Relaxed structures from a DFT study of these cases:
- Mg in place of one Ir atom 0.3 Å below the Al/Ir-terminated IrAl(110) surface
- Mg in place of one Ir atom 2.3 Å below the Al/Ir-terminated IrAl(110) surface
- Mg in place of one Ir atom 4.4 Å below the Al/Ir-terminated IrAl(110) surface

They can include metastable forms, forms that only their symmetry keeps from distorting, and reference structures, such as a clean host or a free molecule. Many lattices were held, and may come from another functional. Learned potentials proposed many of the starting structures, and made any amorphous part.

A slab (24 Al, 23 Ir and 1 Mg atoms), relaxed in rev-vdW-DF2 with the first 16 atoms held:
48
Lattice="7.3646 0 0 -2.4549 6.9434 0 0 0 24.1" pbc="T T F"
Al 3.682 0 5.5
Ir 6.137 0.868 5.5
Al 1.227 1.736 5.5
Ir 3.682 2.604 5.5
Al -1.227 3.472 5.5
Ir 1.227 4.34 5.5
Al 3.682 5.207 5.5
Ir -1.227 6.075 5.5
Al 0 0 7.626
Ir 2.455 0.868 7.626
Al 4.91 1.736 7.626
Ir 0 2.604 7.626
Al 2.455 3.472 7.626
Ir 4.91 4.34 7.626
Al 0 5.207 7.626
Ir 2.455 6.075 7.626
Al 3.682 0.001 9.74
Al 1.229 1.735 9.74
Al -1.223 3.469 9.735
Al 3.678 5.211 9.735
Ir 6.137 0.868 9.757
Ir 3.687 2.61 9.755
Ir 1.228 4.34 9.757
Ir -1.232 6.069 9.755
Al 0.01 0.001 11.896
Ir 2.456 0.869 11.86
Al 4.902 1.737 11.896
Ir 0.001 2.605 11.867
Al 2.459 3.464 11.896
Ir 4.911 4.341 11.855
Al -0.002 5.217 11.896
Ir 2.456 6.077 11.867
Ir 6.139 0.869 13.959
Ir 3.692 2.616 13.993
Al 6.097 3.502 14.011
Ir 1.229 4.341 13.959
Al 3.724 5.18 14.011
Ir -1.234 6.065 13.992
Al 1.197 1.76 14.051
Al 1.26 6.922 14.051
Ir 2.455 0.869 16.022
Ir -0.23 2.768 16.054
Ir 2.685 5.915 16.055
Al 0.007 0.223 16.264
Al 4.903 1.515 16.263
Al 2.247 3.394 16.263
Al 0.207 5.289 16.263
Mg 4.91 4.341 16.725

A slab (24 Al, 23 Ir and 1 Mg atoms), relaxed in rev-vdW-DF2 with the first 16 atoms held:
48
Lattice="7.3646 0 0 -2.4549 6.9434 0 0 0 24.1" pbc="T T F"
Al 3.682 0 5.5
Ir 6.137 0.868 5.5
Al 1.227 1.736 5.5
Ir 3.682 2.604 5.5
Al -1.227 3.472 5.5
Ir 1.227 4.34 5.5
Al 3.682 5.207 5.5
Ir -1.227 6.075 5.5
Al 0 0 7.626
Ir 2.455 0.868 7.626
Al 4.91 1.736 7.626
Ir 0 2.604 7.626
Al 2.455 3.472 7.626
Ir 4.91 4.34 7.626
Al 0 5.207 7.626
Ir 2.455 6.075 7.626
Al 1.229 1.728 9.743
Al -1.227 3.48 9.743
Al 3.691 5.21 9.743
Ir -1.227 6.076 9.746
Al 1.22 6.942 9.743
Ir 6.136 0.87 9.757
Ir 3.683 2.604 9.76
Ir 1.231 4.339 9.757
Al 0.002 0.001 11.892
Ir 2.469 0.886 11.904
Al 4.902 1.744 11.878
Ir 0.002 2.605 11.863
Al 2.466 3.466 11.878
Ir 4.9 4.324 11.904
Al 0.002 5.209 11.892
Ir 2.457 6.077 11.863
Ir 6.073 0.917 13.941
Ir 1.297 4.295 13.941
Al 1.15 1.7 14.05
Al -1.146 3.512 14.05
Al 3.694 5.297 14.05
Ir -1.225 6.077 13.97
Al 1.221 6.858 14.049
Mg 3.685 2.606 14.235
Ir 2.487 0.91 16.046
Ir 4.884 4.302 16.046
Ir 0.004 2.607 16.072
Ir 2.459 6.079 16.072
Al 7.356 0.012 16.235
Al 0.016 5.201 16.235
Al 4.982 1.69 16.56
Al 2.389 3.522 16.56

A slab (24 Al, 23 Ir and 1 Mg atoms), relaxed in rev-vdW-DF2 with the first 16 atoms held:
48
Lattice="7.3646 0 0 -2.4549 6.9434 0 0 0 24.1" pbc="T T F"
Al 3.682 0 5.5
Ir 6.137 0.868 5.5
Al 1.227 1.736 5.5
Ir 3.682 2.604 5.5
Al -1.227 3.472 5.5
Ir 1.227 4.34 5.5
Al 3.682 5.207 5.5
Ir -1.227 6.075 5.5
Al 0 0 7.626
Ir 2.455 0.868 7.626
Al 4.91 1.736 7.626
Ir 0 2.604 7.626
Al 2.455 3.472 7.626
Ir 4.91 4.34 7.626
Al 0 5.207 7.626
Ir 2.455 6.075 7.626
Al 1.211 1.748 9.706
Al 6.131 3.477 9.746
Al 3.689 5.203 9.746
Al 1.245 6.932 9.706
Ir 6.137 0.869 9.764
Ir 3.671 2.588 9.79
Ir 1.228 4.34 9.764
Ir -1.216 6.092 9.789
Mg 2.455 0.869 11.944
Al 4.976 1.776 11.909
Ir 0.062 2.561 11.877
Al 2.471 3.547 11.909
Ir 4.91 4.341 11.89
Al -0.015 5.134 11.909
Ir 2.393 6.121 11.877
Al 4.845 6.905 11.909
Ir 3.666 2.581 13.948
Ir -1.21 6.101 13.947
Ir 6.138 0.87 13.976
Ir 1.228 4.341 13.976
Al 6.124 3.483 14.093
Al 3.696 5.199 14.093
Al 1.188 1.765 14.158
Al 1.268 6.916 14.158
Ir 2.455 0.869 16.098
Ir -0.032 2.626 16.106
Ir 4.909 4.34 16.108
Ir 2.486 6.054 16.106
Al 0.003 0.013 16.344
Al 4.906 1.724 16.344
Al 2.443 3.465 16.344
Al 0.01 5.215 16.343
